Relaxed structures from a DFT study of SnMe(NMe2)3 adsorbed on hydroxylated α-Al2O3(0001), with 15.3 bridging OH per nm²

They can include metastable forms and reference structures, such as a clean host or a free molecule. Learned potentials proposed many of the starting structures, and made any amorphous part.

The free adsorbate (C7H21N3Sn), relaxed in r2SCAN+rVV10:
32
C7H21N3Sn
Sn -0.562 -0.134 -0.121
C -2.524 -0.568 -0.868
H -2.556 -0.447 -1.949
H -3.241 0.112 -0.411
H -2.787 -1.593 -0.614
C 2.136 -1.41 -0.482
N 0.738 -1.531 -0.841
C 0.557 -2.054 -2.178
H 2.707 -0.771 -1.175
H 2.235 -0.993 0.523
H 2.617 -2.398 -0.484
H -0.504 -2.133 -2.423
H 0.986 -3.062 -2.253
H 1.04 -1.44 -2.957
C 1.146 2.338 -0.05
N -0.154 1.837 -0.449
C -0.644 2.478 -1.649
H 1.495 1.818 0.844
H 1.085 3.409 0.187
H 1.914 2.223 -0.834
H -1.623 2.082 -1.928
H -0.765 3.557 -1.482
H 0.029 2.362 -2.515
C -0.058 -1.558 2.487
N -0.148 -0.256 1.861
C -0.664 0.758 2.756
H 0.311 -2.298 1.774
H 0.643 -1.525 3.332
H -1.023 -1.914 2.883
H -0.741 1.718 2.24
H -1.658 0.508 3.165
H 0.011 0.888 3.612

A slab (Al49C7H42N3O84Sn), relaxed in r2SCAN+rVV10 with the first 35 atoms held:
186
Lattice="12.5758 0 0 -6.2879 10.891 0 0 0 31" pbc="T T F"
Al 0.001 0 5
Al 8.085 1.556 5
Al 3.594 3.112 5
Al -0.897 4.668 5
Al 7.187 6.224 5
Al 2.696 7.78 5
Al -1.796 9.335 5
O 11.002 0.59 5.137
O 1.299 1.069 5.137
O 3.871 1.453 5.137
O 6.511 2.146 5.137
O 9.383 2.625 5.137
O -0.621 3.009 5.137
O 2.019 3.702 5.137
O 4.892 4.181 5.137
O 7.464 4.565 5.137
O -2.472 5.258 5.137
O 0.401 5.737 5.137
O 2.972 6.121 5.137
O 5.612 6.814 5.137
O -4.091 7.293 5.137
O -1.519 7.677 5.137
O 1.121 8.369 5.137
O 3.994 8.848 5.137
O 6.565 9.233 5.137
O -3.37 9.925 5.137
O -0.498 10.404 5.137
O 2.074 10.789 5.137
Al 5.391 1.038 6.002
Al 0.899 2.594 6.002
Al 8.984 4.149 6.002
Al 4.492 5.705 6.002
Al 0.001 7.261 6.002
Al -4.49 8.817 6.002
Al 3.594 10.373 6.002
Al 2.697 0.52 6.281
Al 10.78 2.075 6.279
Al 6.288 3.631 6.283
Al 1.798 5.185 6.281
Al -2.695 6.743 6.281
Al 5.392 8.298 6.281
Al 0.897 9.856 6.28
O 4.275 0.066 7.277
O 6.789 0.56 7.276
O 9.599 0.933 7.277
O -0.217 1.62 7.278
O 2.296 2.117 7.276
O 5.105 2.492 7.279
O 7.87 3.178 7.28
O 10.382 3.67 7.277
O 0.613 4.046 7.278
O 3.376 4.736 7.285
O 5.889 5.226 7.281
O 8.699 5.6 7.282
O -1.115 6.288 7.28
O 1.399 6.783 7.282
O 4.207 7.156 7.281
O 6.972 7.842 7.282
O -3.089 8.335 7.28
O -0.284 8.711 7.281
O 2.478 9.401 7.279
O 4.994 9.894 7.277
O -4.771 10.264 7.277
Al 8.084 1.555 8.15
Al -0.899 4.665 8.144
Al 2.697 7.781 8.145
Al -6.281 10.887 8.147
Al 3.593 3.11 8.162
Al 7.186 6.22 8.155
Al -1.796 9.339 8.155
Al 5.386 1.047 8.615
Al 0.901 2.588 8.608
Al 8.973 4.148 8.612
Al 4.488 5.701 8.617
Al -0.002 7.265 8.607
Al -4.486 8.813 8.613
Al 3.594 10.376 8.606
O 8.367 0.13 9.453
O 11.19 0.469 9.468
O 1.112 0.952 9.451
O 3.859 1.675 9.451
O 6.701 2.043 9.461
O 9.205 2.521 9.466
O -0.622 3.224 9.462
O 2.198 3.595 9.462
O 4.693 4.076 9.478
O 7.458 4.788 9.47
O -2.291 5.138 9.469
O 0.206 5.634 9.47
O 2.963 6.352 9.476
O 5.795 6.703 9.469
O 8.302 7.186 9.473
O -1.512 7.886 9.475
O 1.3 8.267 9.475
O 3.814 8.745 9.459
O 6.569 9.448 9.462
O -3.176 9.799 9.47
O -0.686 10.301 9.46
Al 2.709 0.514 10.383
Al 10.784 2.054 10.382
Al 6.273 3.628 10.414
Al 1.79 5.183 10.368
Al -2.691 6.735 10.389
Al 5.397 8.294 10.385
Al 0.901 9.891 10.383
Al -0.003 0.009 10.714
Al 8.072 1.594 10.72
Al -0.937 4.649 10.709
Al 7.167 6.239 10.729
Al 2.685 7.825 10.707
Al -1.789 9.339 10.733
Al 3.563 3.125 10.752
O 6.924 0.483 11.571
H 4.838 0.59 11.617
O 9.61 1.086 11.563
O -0.402 1.534 11.624
O 2.415 1.993 11.563
H 0.366 2.134 11.604
O 5.105 2.695 11.562
O 7.671 3.111 11.631
O 10.531 3.523 11.613
H 8.409 3.743 11.648
O 0.618 4.231 11.56
O 3.135 4.678 11.634
O 6.019 5.132 11.592
O 8.711 5.763 11.574
O 1.491 6.734 11.622
O 4.202 7.332 11.577
O 6.77 7.765 11.633
O -2.904 8.205 11.63
H 7.516 8.388 11.649
O -0.246 9.008 11.642
O 2.289 9.345 11.607
O 5.16 9.775 11.617
H 3.035 9.967 11.637
O -4.75 10.421 11.56
O -2.208 10.872 11.617
H 3.909 5.267 11.654
O -1.333 6.153 11.653
H -0.495 6.63 11.66
H 0.188 8.177 11.86
H 7.208 0.102 12.403
H -1.635 3.239 12.433
H 1.891 6.438 12.445
H -2.481 7.923 12.445
H 5.583 9.475 12.425
H -4.551 10.727 12.445
H 9.771 1.34 12.472
H 2.538 1.736 12.494
H 5.303 2.492 12.494
H 0.794 4.463 12.471
H 6.298 4.821 12.454
H 8.865 6.036 12.477
H 4.356 7.632 12.473
H 7.55 2.035 13.808
H -1.199 9.685 13.784
H 0.313 0.587 13.939
H 0.802 2.876 14.025
H 2.461 3.46 14.167
H 6.346 4.045 14.334
H 6.889 0.498 14.405
N 2.211 1.377 14.363
N 5.533 2.122 14.371
H 4.581 4.004 14.444
C 6.883 1.582 14.55
H -4.799 10.285 14.527
C 1.137 0.424 14.645
C 1.743 2.744 14.573
H -2.662 9.163 14.649
C -1.738 9.736 14.731
C 5.496 3.52 14.79
Sn 4.062 0.889 15.124
H -1.135 9.335 15.545
H 7.294 1.783 15.551
H 1.555 2.987 15.63
H 0.723 0.518 15.661
H 5.577 3.657 15.878
N 3.954 1.475 17.093
H 1.871 1.304 17.275
H 6.04 1.604 17.299
C 2.774 1.144 17.865
C 5.159 1.332 17.884
H 2.76 0.104 18.234
H 5.315 0.311 18.274
H 2.707 1.796 18.747
H 5.125 2.004 18.753

A slab (Al49C7H42N3O84Sn), relaxed in r2SCAN+rVV10 with the first 35 atoms held:
186
Lattice="12.5758 0 0 -6.2879 10.891 0 0 0 31" pbc="T T F"
Al 0.001 0 5
Al 8.085 1.556 5
Al 3.594 3.112 5
Al -0.897 4.668 5
Al 7.187 6.224 5
Al 2.696 7.78 5
Al -1.796 9.335 5
O 11.002 0.59 5.137
O 1.299 1.069 5.137
O 3.871 1.453 5.137
O 6.511 2.146 5.137
O 9.383 2.625 5.137
O -0.621 3.009 5.137
O 2.019 3.702 5.137
O 4.892 4.181 5.137
O 7.464 4.565 5.137
O -2.472 5.258 5.137
O 0.401 5.737 5.137
O 2.972 6.121 5.137
O 5.612 6.814 5.137
O -4.091 7.293 5.137
O -1.519 7.677 5.137
O 1.121 8.369 5.137
O 3.994 8.848 5.137
O 6.565 9.233 5.137
O -3.37 9.925 5.137
O -0.498 10.404 5.137
O 2.074 10.789 5.137
Al 5.391 1.038 6.002
Al 0.899 2.594 6.002
Al 8.984 4.149 6.002
Al 4.492 5.705 6.002
Al 0.001 7.261 6.002
Al -4.49 8.817 6.002
Al 3.594 10.373 6.002
Al 2.696 0.52 6.281
Al 10.78 2.075 6.28
Al 6.288 3.631 6.281
Al 1.798 5.186 6.281
Al -2.695 6.742 6.281
Al 5.391 8.298 6.282
Al 0.899 9.854 6.28
O 4.276 0.064 7.28
O 6.79 0.558 7.277
O 9.598 0.932 7.279
O -0.217 1.621 7.28
O 2.297 2.115 7.278
O 5.106 2.488 7.279
O 7.868 3.177 7.281
O 10.382 3.671 7.278
O 0.614 4.045 7.277
O 3.377 4.734 7.28
O 5.891 5.227 7.279
O 8.699 5.6 7.28
O -1.115 6.289 7.28
O 1.4 6.783 7.278
O 4.209 7.157 7.28
O 6.97 7.844 7.282
O -3.092 8.337 7.278
O -0.283 8.712 7.279
O 2.48 9.4 7.28
O 4.993 9.894 7.28
O -4.774 10.266 7.279
Al 8.086 1.554 8.149
Al -0.896 4.667 8.147
Al 2.698 7.777 8.149
Al -1.797 9.334 8.15
Al 0.004 0 8.151
Al 3.594 3.112 8.156
Al 7.187 6.221 8.154
Al 5.385 1.039 8.611
Al 0.899 2.593 8.611
Al 8.977 4.15 8.612
Al 4.49 5.702 8.613
Al -0.002 7.263 8.609
Al -4.493 8.817 8.613
Al 3.594 10.373 8.61
O 8.364 0.12 9.463
O 11.185 0.476 9.472
O 1.107 0.958 9.459
O 3.867 1.673 9.461
O 6.694 2.029 9.468
O 9.2 2.519 9.463
O -0.62 3.233 9.464
O 2.201 3.594 9.465
O 4.7 4.074 9.464
O 7.459 4.787 9.466
O -2.29 5.146 9.468
O 0.213 5.635 9.463
O 2.972 6.344 9.466
O 5.795 6.7 9.471
O 8.298 7.188 9.471
O -1.521 7.9 9.463
O 1.308 8.257 9.466
O 3.809 8.744 9.468
O 6.564 9.453 9.467
O -3.186 9.812 9.47
O -0.682 10.299 9.464
Al 2.692 0.521 10.393
Al 10.784 2.073 10.383
Al 6.276 3.62 10.395
Al 1.799 5.182 10.382
Al -2.695 6.744 10.384
Al 5.393 8.294 10.387
Al 0.902 9.855 10.377
Al 12.557 0.017 10.723
Al 8.065 1.578 10.719
Al 3.572 3.117 10.736
Al -0.924 4.69 10.714
Al 7.162 6.235 10.728
Al 2.674 7.799 10.72
Al -1.813 9.359 10.719
O 6.952 0.441 11.617
H 4.798 0.642 11.63
O 9.608 1.101 11.571
O -0.412 1.544 11.63
O 2.423 1.994 11.572
H 0.355 2.145 11.621
O 5.111 2.665 11.583
O 7.669 3.102 11.613
O -2.039 3.553 11.613
H 8.416 3.724 11.63
O 0.613 4.229 11.576
O 3.168 4.65 11.638
O 6.027 5.111 11.601
O 8.708 5.768 11.573
O -1.319 6.211 11.628
O 1.555 6.667 11.618
H -0.566 6.827 11.638
O 4.213 7.326 11.575
O 6.765 7.76 11.635
O -2.931 8.226 11.62
O -0.267 8.874 11.557
O 2.275 9.321 11.631
O 5.148 9.776 11.62
H 3.032 9.933 11.65
O -4.767 10.428 11.574
O -2.213 10.88 11.621
H 3.935 5.249 11.651
H 7.517 8.377 11.655
H 7.383 0.115 12.41
H -1.614 3.261 12.424
H 6.351 4.782 12.443
H 1.99 6.371 12.422
H -2.51 7.921 12.428
H 5.57 9.48 12.43
H 9.771 1.388 12.469
H 2.642 1.775 12.497
H 5.254 2.964 12.502
H 0.73 4.582 12.458
H 8.868 6.043 12.475
H 4.371 7.615 12.473
H -0.064 9.09 12.467
H -4.575 10.719 12.466
H -1.262 10.443 13.648
H 0.85 2.782 13.91
H 2.325 3.738 13.884
H 7.346 2.277 14.237
H 7.521 4.018 14.21
H 0.853 0.524 14.362
N 2.568 1.728 14.432
C 1.793 2.964 14.439
N 5.533 3.341 14.392
H 5.586 5.444 14.407
C -0.875 10.724 14.627
H 0.21 10.818 14.598
C 6.962 3.198 14.679
H 3.991 4.751 14.676
H -3.952 10.564 14.84
C 1.781 0.611 14.944
C 5.05 4.623 14.901
Sn 4.5 1.691 15.124
H 1.545 3.332 15.447
H -1.154 9.991 15.384
H 7.192 3.216 15.757
H 1.496 0.719 16.002
H 5.199 4.741 15.986
N 4.393 1.727 17.168
H 2.656 2.895 17.277
H 6.206 0.686 17.376
C 5.58 1.393 17.926
C 3.546 2.668 17.865
H 4.049 3.622 18.1
H 6.202 2.271 18.172
H 3.209 2.241 18.821
H 5.306 0.917 18.879

A slab (Al49C7H42N3O84Sn), relaxed in r2SCAN+rVV10 with the first 35 atoms held:
186
Lattice="12.5758 0 0 -6.2879 10.891 0 0 0 31" pbc="T T F"
Al 0.001 0 5
Al 8.085 1.556 5
Al 3.594 3.112 5
Al -0.897 4.668 5
Al 7.187 6.224 5
Al 2.696 7.78 5
Al -1.796 9.335 5
O 11.002 0.59 5.137
O 1.299 1.069 5.137
O 3.871 1.453 5.137
O 6.511 2.146 5.137
O 9.383 2.625 5.137
O -0.621 3.009 5.137
O 2.019 3.702 5.137
O 4.892 4.181 5.137
O 7.464 4.565 5.137
O -2.472 5.258 5.137
O 0.401 5.737 5.137
O 2.972 6.121 5.137
O 5.612 6.814 5.137
O -4.091 7.293 5.137
O -1.519 7.677 5.137
O 1.121 8.369 5.137
O 3.994 8.848 5.137
O 6.565 9.233 5.137
O -3.37 9.925 5.137
O -0.498 10.404 5.137
O 2.074 10.789 5.137
Al 5.391 1.038 6.002
Al 0.899 2.594 6.002
Al 8.984 4.149 6.002
Al 4.492 5.705 6.002
Al 0.001 7.261 6.002
Al -4.49 8.817 6.002
Al 3.594 10.373 6.002
Al 2.695 0.519 6.281
Al 10.78 2.075 6.281
Al 6.289 3.631 6.281
Al 1.797 5.187 6.281
Al -2.694 6.742 6.28
Al 5.391 8.299 6.281
Al 0.899 9.854 6.281
O 4.276 0.065 7.282
O 6.789 0.559 7.279
O 9.599 0.932 7.279
O -0.216 1.621 7.281
O 2.297 2.115 7.278
O 5.106 2.489 7.279
O 7.868 3.176 7.279
O 10.382 3.67 7.275
O 0.615 4.044 7.279
O 3.376 4.733 7.28
O 5.889 5.227 7.279
O 8.698 5.601 7.276
O -1.113 6.29 7.277
O 1.4 6.783 7.278
O 4.209 7.157 7.28
O 6.969 7.845 7.281
O -3.092 8.338 7.278
O -0.283 8.713 7.28
O 2.479 9.401 7.281
O 4.993 9.895 7.28
O -4.775 10.268 7.28
Al 8.088 1.556 8.149
Al 3.594 3.11 8.15
Al -0.899 4.668 8.149
Al 2.697 7.779 8.15
Al 0.001 0 8.153
Al 7.188 6.221 8.153
Al -1.795 9.332 8.152
Al 5.387 1.037 8.61
Al 0.893 2.594 8.613
Al 8.983 4.15 8.611
Al 4.491 5.707 8.611
Al -0.003 7.261 8.61
Al -4.494 8.816 8.611
Al 3.593 10.376 8.614
O 8.359 0.119 9.464
O 11.185 0.479 9.475
O 1.114 0.965 9.468
O 3.87 1.676 9.466
O 6.692 2.033 9.47
O 9.194 2.52 9.465
O -0.625 3.23 9.464
O 2.203 3.588 9.469
O 4.703 4.076 9.465
O 7.46 4.785 9.457
O -2.284 5.151 9.451
O 0.216 5.632 9.462
O 2.973 6.344 9.464
O 5.797 6.699 9.474
O 8.295 7.187 9.463
O -1.52 7.899 9.464
O 1.305 8.257 9.469
O 3.809 8.745 9.469
O 6.565 9.456 9.467
O -3.187 9.813 9.469
O -0.684 10.3 9.469
Al 2.697 0.516 10.385
Al 10.778 2.08 10.41
Al 6.289 3.631 10.377
Al 1.796 5.185 10.382
Al -2.701 6.734 10.388
Al 5.394 8.294 10.386
Al 0.899 9.852 10.384
Al 12.554 0.022 10.722
Al 8.061 1.576 10.717
Al 3.571 3.132 10.721
Al -0.926 4.68 10.717
Al 7.178 6.239 10.731
Al 2.675 7.8 10.719
Al -1.819 9.35 10.724
O 6.94 0.443 11.615
H 4.829 0.594 11.649
O 9.596 1.098 11.572
O -0.422 1.536 11.636
O 2.457 1.996 11.623
H 0.311 2.174 11.649
O 5.115 2.657 11.57
O 7.671 3.102 11.632
O -2.055 3.564 11.592
H 8.431 3.714 11.615
O 0.623 4.209 11.556
O 3.172 4.653 11.632
O 6.043 5.104 11.608
O 8.717 5.776 11.559
O -1.308 6.214 11.618
O 1.552 6.667 11.606
H -0.557 6.831 11.588
O 4.214 7.323 11.575
O 6.767 7.764 11.637
O -2.949 8.223 11.598
H 7.529 8.37 11.643
O -0.275 8.876 11.57
O 2.273 9.32 11.633
O 5.149 9.775 11.62
O -4.767 10.436 11.574
O -2.216 10.874 11.633
H 3.924 5.269 11.651
H 3.025 9.938 11.655
H 7.362 0.144 12.425
H 2.891 1.694 12.425
H 6.469 4.788 12.408
H 1.959 6.365 12.422
H -2.602 7.905 12.434
H 5.575 9.475 12.426
H 9.748 1.428 12.457
H 5.269 2.945 12.469
H -1.776 3.446 12.521
H 0.779 4.454 12.468
H 8.942 5.906 12.497
H 4.364 7.619 12.473
H -0.115 9.149 12.473
H -4.605 10.729 12.47
H -0.371 6.751 13.672
H 0.322 2.329 13.993
H 6.973 5.978 13.992
H 10.735 1.338 14.121
H -4.313 7.959 14.066
H 7.727 4.386 14.217
H 9.288 2.348 14.371
N -1.443 3.369 14.434
N 9.018 6.04 14.428
H 1.129 6.212 14.45
H 0.573 3.977 14.597
C 7.704 5.416 14.586
C 0.208 6.807 14.595
C 10.323 2.181 14.691
C -0.036 3.077 14.709
H 0.534 7.847 14.739
H -2.654 7.927 14.706
C -3.639 7.46 14.773
Sn -2.087 5.043 15.478
H 7.339 5.411 15.627
H 10.307 1.872 15.75
H 0.137 2.686 15.727
N -0.565 6.351 15.73
H -4.024 7.64 15.79
H 1.094 5.63 16.864
C 0.219 6.297 16.946
H 0.599 7.297 17.194
H 8.864 3.828 17.294
C 9.754 4.445 17.413
H -0.386 5.958 17.79
H -2.062 3.871 17.94
H -3.076 5.328 17.998

A slab (Al49C7H42N3O84Sn), relaxed in r2SCAN+rVV10 with the first 35 atoms held:
186
Lattice="12.5758 0 0 -6.2879 10.891 0 0 0 31" pbc="T T F"
Al 0.001 0 5
Al 8.085 1.556 5
Al 3.594 3.112 5
Al -0.897 4.668 5
Al 7.187 6.224 5
Al 2.696 7.78 5
Al -1.796 9.335 5
O 11.002 0.59 5.137
O 1.299 1.069 5.137
O 3.871 1.453 5.137
O 6.511 2.146 5.137
O 9.383 2.625 5.137
O -0.621 3.009 5.137
O 2.019 3.702 5.137
O 4.892 4.181 5.137
O 7.464 4.565 5.137
O -2.472 5.258 5.137
O 0.401 5.737 5.137
O 2.972 6.121 5.137
O 5.612 6.814 5.137
O -4.091 7.293 5.137
O -1.519 7.677 5.137
O 1.121 8.369 5.137
O 3.994 8.848 5.137
O 6.565 9.233 5.137
O -3.37 9.925 5.137
O -0.498 10.404 5.137
O 2.074 10.789 5.137
Al 5.391 1.038 6.002
Al 0.899 2.594 6.002
Al 8.984 4.149 6.002
Al 4.492 5.705 6.002
Al 0.001 7.261 6.002
Al -4.49 8.817 6.002
Al 3.594 10.373 6.002
Al 2.695 0.519 6.28
Al 10.78 2.075 6.281
Al 6.289 3.632 6.28
Al 1.797 5.188 6.281
Al -2.694 6.743 6.28
Al 5.389 8.298 6.282
Al 0.9 9.854 6.281
O 4.275 0.066 7.28
O 6.79 0.559 7.278
O 9.599 0.933 7.279
O -0.216 1.621 7.281
O 2.297 2.114 7.277
O 5.107 2.489 7.278
O 7.869 3.177 7.281
O 10.382 3.671 7.279
O 0.615 4.043 7.278
O 3.377 4.732 7.277
O 5.891 5.227 7.277
O 8.7 5.601 7.28
O -1.116 6.29 7.28
O 1.397 6.784 7.278
O 4.208 7.156 7.28
O 6.971 7.845 7.281
O -3.092 8.339 7.279
O -0.284 8.713 7.278
O 2.479 9.401 7.281
O 4.992 9.893 7.279
O -4.775 10.268 7.28
Al 8.088 1.554 8.149
Al 3.593 3.112 8.147
Al -0.895 4.668 8.15
Al -1.795 9.335 8.147
Al 7.186 6.222 8.15
Al 2.695 7.777 8.159
Al 6.288 10.889 8.152
Al 5.388 1.04 8.609
Al 0.896 2.594 8.611
Al 8.982 4.151 8.61
Al 4.487 5.71 8.612
Al 0.001 7.261 8.611
Al -4.498 8.818 8.612
Al 3.592 10.367 8.614
O 8.363 0.121 9.466
O 11.185 0.479 9.467
O 1.112 0.965 9.468
O 3.869 1.677 9.461
O 6.697 2.034 9.466
O 9.198 2.522 9.468
O -0.623 3.23 9.466
O 2.203 3.588 9.466
O 4.707 4.077 9.461
O 7.466 4.789 9.464
O -2.29 5.144 9.473
O 0.207 5.626 9.458
O 2.962 6.339 9.454
O 5.8 6.7 9.468
O 8.302 7.189 9.467
O -1.518 7.901 9.466
O 1.302 8.261 9.468
O 3.801 8.738 9.47
O 6.561 9.454 9.467
O -3.188 9.814 9.469
O -0.684 10.304 9.464
Al 2.694 0.521 10.383
Al 10.781 2.072 10.385
Al 6.29 3.633 10.378
Al 1.795 5.189 10.388
Al -2.691 6.741 10.384
Al 5.377 8.29 10.404
Al 0.903 9.85 10.382
Al 12.553 0.016 10.723
Al 8.063 1.578 10.719
Al 3.575 3.135 10.713
Al -0.916 4.684 10.721
Al 7.166 6.248 10.72
Al 2.674 7.782 10.743
Al -1.821 9.359 10.714
O 6.947 0.443 11.62
H 4.821 0.607 11.641
O 9.602 1.107 11.575
O -0.42 1.54 11.632
O 2.457 2.002 11.617
H 0.332 2.156 11.65
O 5.119 2.652 11.554
O 7.663 3.1 11.631
O -2.036 3.555 11.622
H 8.418 3.713 11.649
O 0.624 4.206 11.57
O 3.174 4.654 11.618
O 6.048 5.111 11.616
H 3.906 5.296 11.632
O 8.709 5.769 11.573
O -1.308 6.213 11.63
O 1.525 6.66 11.574
H -0.541 6.813 11.614
O 4.218 7.323 11.559
O 6.772 7.772 11.63
O -2.937 8.222 11.614
H 7.52 8.394 11.638
O -0.285 8.9 11.581
O 2.27 9.317 11.641
O 5.123 9.787 11.59
H 3.042 9.911 11.647
O -4.768 10.436 11.572
O -2.218 10.88 11.629
H 7.391 0.146 12.418
H 2.878 1.696 12.425
H -1.605 3.252 12.425
H 6.477 4.798 12.416
H -2.512 7.93 12.424
H 5.446 9.474 12.436
H 9.76 1.405 12.47
H 5.3 2.906 12.458
H 0.816 4.502 12.46
H 8.871 6.049 12.473
H 1.713 6.42 12.499
H 4.378 7.333 12.52
H -0.166 9.274 12.453
H -4.609 10.714 12.473
H 3.443 3.811 13.721
H -0.126 7.511 13.822
H 6.651 7.074 13.967
H 1.425 8.315 14.044
H -0.375 5.204 14.142
H 5.534 9.147 14.307
H 5.032 3.402 14.406
N 1.419 6.243 14.43
H 3.768 9.189 14.421
H 5.892 5.579 14.534
N 4.627 7.262 14.463
C 0.762 7.551 14.461
C 3.947 3.448 14.621
C 5.942 6.658 14.691
H 3.627 2.413 14.812
H 0.96 4.217 14.794
C 0.479 5.197 14.831
C 4.665 8.684 14.791
Sn 3.166 6.231 15.516
H 0.439 7.854 15.471
H 6.331 6.836 15.709
N 3.66 4.285 15.765
H 0.075 5.336 15.848
H 4.773 8.893 15.869
H 5.51 3.936 16.773
C 4.419 3.898 16.935
H 4.172 2.867 17.221
H 2.432 8.106 17.346
C 2.886 7.122 17.456
H 4.182 4.539 17.786
H 3.844 7.231 17.963
H 2.231 6.49 18.054

A slab (Al49C7H42N3O84Sn), relaxed in r2SCAN+rVV10 with the first 35 atoms held:
186
Lattice="12.5758 0 0 -6.2879 10.891 0 0 0 31" pbc="T T F"
Al 0.001 0 5
Al 8.085 1.556 5
Al 3.594 3.112 5
Al -0.897 4.668 5
Al 7.187 6.224 5
Al 2.696 7.78 5
Al -1.796 9.335 5
O 11.002 0.59 5.137
O 1.299 1.069 5.137
O 3.871 1.453 5.137
O 6.511 2.146 5.137
O 9.383 2.625 5.137
O -0.621 3.009 5.137
O 2.019 3.702 5.137
O 4.892 4.181 5.137
O 7.464 4.565 5.137
O -2.472 5.258 5.137
O 0.401 5.737 5.137
O 2.972 6.121 5.137
O 5.612 6.814 5.137
O -4.091 7.293 5.137
O -1.519 7.677 5.137
O 1.121 8.369 5.137
O 3.994 8.848 5.137
O 6.565 9.233 5.137
O -3.37 9.925 5.137
O -0.498 10.404 5.137
O 2.074 10.789 5.137
Al 5.391 1.038 6.002
Al 0.899 2.594 6.002
Al 8.984 4.149 6.002
Al 4.492 5.705 6.002
Al 0.001 7.261 6.002
Al -4.49 8.817 6.002
Al 3.594 10.373 6.002
Al 2.696 0.519 6.281
Al 10.78 2.075 6.281
Al 6.289 3.631 6.281
Al 1.797 5.187 6.281
Al -2.694 6.742 6.281
Al 5.39 8.298 6.281
Al 0.899 9.854 6.281
O 4.276 0.066 7.281
O 6.79 0.559 7.279
O 9.598 0.932 7.279
O -0.217 1.621 7.281
O 2.297 2.115 7.278
O 5.106 2.489 7.279
O 7.868 3.178 7.28
O 10.382 3.671 7.277
O 0.614 4.044 7.279
O 3.377 4.733 7.281
O 5.89 5.227 7.278
O 8.7 5.601 7.278
O -1.114 6.289 7.28
O 1.399 6.783 7.279
O 4.208 7.156 7.279
O 6.971 7.845 7.28
O -3.092 8.338 7.278
O -0.283 8.712 7.28
O 2.478 9.401 7.281
O 4.992 9.895 7.279
O -4.774 10.268 7.278
Al 7.188 6.222 8.15
Al -6.286 10.889 8.149
Al 8.087 1.556 8.152
Al 3.594 3.11 8.151
Al -0.898 4.667 8.152
Al 2.696 7.779 8.152
Al -1.794 9.334 8.151
Al 5.388 1.038 8.611
Al 0.893 2.595 8.612
Al 8.982 4.149 8.611
Al 4.489 5.706 8.611
Al -0.002 7.261 8.611
Al -4.492 8.818 8.61
Al 3.591 10.374 8.612
O 8.363 0.12 9.467
O 11.184 0.478 9.474
O 1.113 0.964 9.466
O 3.87 1.676 9.465
O 6.693 2.032 9.469
O 9.194 2.518 9.461
O -0.627 3.23 9.464
O 2.204 3.588 9.467
O 4.705 4.077 9.466
O 7.463 4.79 9.464
O -2.289 5.148 9.467
O 0.213 5.633 9.464
O 2.971 6.345 9.464
O 5.796 6.702 9.467
O 8.299 7.189 9.467
O -1.52 7.899 9.465
O 1.305 8.258 9.47
O 3.806 8.743 9.465
O 6.564 9.456 9.459
O -3.184 9.812 9.467
O -0.684 10.299 9.466
Al 2.698 0.517 10.385
Al 10.773 2.071 10.401
Al 6.289 3.628 10.383
Al 1.797 5.186 10.383
Al -2.692 6.739 10.386
Al 5.39 8.298 10.382
Al 0.9 9.854 10.387
Al 12.556 0.021 10.717
Al 8.07 1.572 10.723
Al 3.57 3.132 10.723
Al -0.919 4.682 10.724
Al 7.163 6.245 10.72
Al 2.673 7.802 10.725
Al -1.817 9.354 10.722
O 6.939 0.442 11.61
O 9.6 1.127 11.602
O -0.413 1.543 11.63
O 2.451 1.996 11.617
H 0.331 2.169 11.633
O 5.112 2.658 11.573
O 7.664 3.105 11.618
O 10.517 3.562 11.588
H 8.424 3.713 11.614
O 0.628 4.208 11.55
O 3.171 4.654 11.629
O 6.039 5.112 11.61
H 3.924 5.269 11.649
O 8.703 5.773 11.574
O -1.319 6.204 11.633
O 1.548 6.667 11.611
O 4.215 7.323 11.567
O 6.763 7.766 11.628
O -2.938 8.221 11.615
H 7.515 8.382 11.645
O -0.276 8.879 11.57
O 2.275 9.324 11.633
O 5.144 9.777 11.604
O -4.764 10.429 11.559
O -2.218 10.875 11.63
H 4.825 0.597 11.654
H -0.563 6.817 11.653
H 3.024 9.944 11.661
H 7.353 0.149 12.426
H 2.865 1.697 12.431
H 6.442 4.827 12.433
H 1.942 6.374 12.437
H -2.526 7.931 12.433
H 5.544 9.477 12.423
H 9.726 1.485 12.494
H 5.261 2.946 12.473
H -1.812 3.278 12.472
H 0.781 4.465 12.459
H 8.86 6.068 12.471
H 4.387 7.579 12.472
H -0.11 9.145 12.473
H -4.574 10.645 12.471
H 12.337 0.309 13.619
H 7.695 1.829 13.847
H 8.661 4.031 13.828
H 0.846 2.922 14.021
H 0.173 4.542 14.327
H 8.633 0.443 14.448
N 9.63 2.299 14.496
C 8.41 1.502 14.612
C 9.332 3.722 14.637
H -2.329 4.315 14.559
C 12.232 0.008 14.662
H 5.351 9.988 14.736
C 0.692 3.682 14.793
H 1.683 4.041 15.106
H -5.656 10.743 15.122
H 7.92 1.591 15.594
Sn 11.225 1.613 15.622
H 8.844 3.974 15.594
N -0.039 3.143 15.917
H -0.898 4.992 16.561
C -0.308 4.137 16.932
H 0.634 4.543 17.326
N 10.453 1.018 17.401
H 8.998 2.529 17.459
H 5.61 10.413 17.678
H -0.849 3.691 17.769
C 9.524 1.849 18.133
C 11.223 0.15 18.264
H 8.766 1.232 18.637
H 4.271 10.371 18.829
H 10.011 2.46 18.911
H 11.831 0.701 19

The free adsorbate (C7H21N3Sn), relaxed in r2SCAN+rVV10:
32
C7H21N3Sn
Sn 0.191 -0.533 -0.125
C 0.611 -2.597 -0.519
H 1.631 -2.819 -0.209
H 0.506 -2.799 -1.584
H -0.077 -3.233 0.035
C -1.987 1.346 -1.016
N -1.482 -0.004 -1.152
C -2.53 -0.965 -1.409
H -2.725 1.453 -0.203
H -1.172 2.044 -0.816
H -2.48 1.667 -1.944
H -2.12 -1.973 -1.497
H -3.04 -0.735 -2.355
H -3.306 -0.984 -0.623
C -1.387 -0.141 2.4
N -0.104 0.119 1.782
C 0.99 0.074 2.729
H -2.182 -0.118 1.651
H -1.615 0.63 3.148
H -1.435 -1.115 2.916
H 1.939 0.258 2.221
H 0.863 0.852 3.494
H 1.067 -0.89 3.26
C 1.837 1.989 -0.335
N 1.814 0.572 -0.634
C 2.506 0.26 -1.866
H 1.271 2.194 0.576
H 2.87 2.326 -0.175
H 1.418 2.607 -1.146
H 2.485 -0.815 -2.062
H 2.08 0.771 -2.745
H 3.56 0.56 -1.797
